Relaxed crystal structures

La6HfO12 (R-3), relaxed in r2SCAN:
{"group": "R-3", "cell": {"a": 10.412, "c": 9.898}, "sites": [["La", "18f", 0.0568, 0.2631, 0.657], ["Hf", "3a", 0, 0, 0], ["O", "18f", 0.0427, 0.2278, 0.4029], ["O", "18f", 0.0408, 0.1935, 0.8939]]}

Bi6RuO12 (P-1), relaxed in r2SCAN:
{"group": "P-1", "cell": {"a": 6.677, "b": 6.685, "c": 6.745, "alpha": 98.67, "beta": 101.7, "gamma": 100.15}, "sites": [["Bi", "2i", 0.1476, 0.5865, 0.2908], ["Bi", "2i", 0.2913, 0.1429, 0.5837], ["Bi", "2i", 0.4176, 0.7075, 0.8531], ["Ru", "1a", 0, 0, 0], ["O", "2i", 0.0144, 0.7153, 0.9351], ["O", "2i", 0.0716, 0.9769, 0.2895], ["O", "2i", 0.1747, 0.4158, 0.5426], ["O", "2i", 0.2948, 0.0684, 0.9898], ["O", "2i", 0.4256, 0.5514, 0.1772], ["O", "2i", 0.4412, 0.8003, 0.5583]]}

Bi6MoO12 (R-3), no spin, relaxed in r2SCAN:
{"group": "R-3", "cell": {"a": 10.407, "c": 9.354}, "sites": [["Bi", "18f", 0.0472, 0.2387, 0.6599], ["Mo", "3a", 0, 0, 0], ["O", "18f", 0.0397, 0.2001, 0.3862], ["O", "18f", 0.0412, 0.1694, 0.8837]]}

Pb6IrO12 (R-3), relaxed in PBEsol:
{"group": "R-3", "cell": {"a": 9.895, "c": 9.453}, "sites": [["Pb", "18f", 0.0517, 0.262, 0.6528], ["Ir", "3a", 0, 0, 0], ["O", "18f", 0.0375, 0.2217, 0.3965], ["O", "18f", 0.0436, 0.189, 0.8954]]}

Li6UPd12 (R-3), relaxed in r2SCAN:
{"group": "R-3", "cell": {"a": 12.006, "c": 6.816}, "sites": [["Li", "18f", 0.0337, 0.2728, 0.3251], ["U", "3a", 0, 0, 0], ["Pd", "18f", 0.0194, 0.1438, 0.6644], ["Pd", "18f", 0.068, 0.568, 0.6662]]}
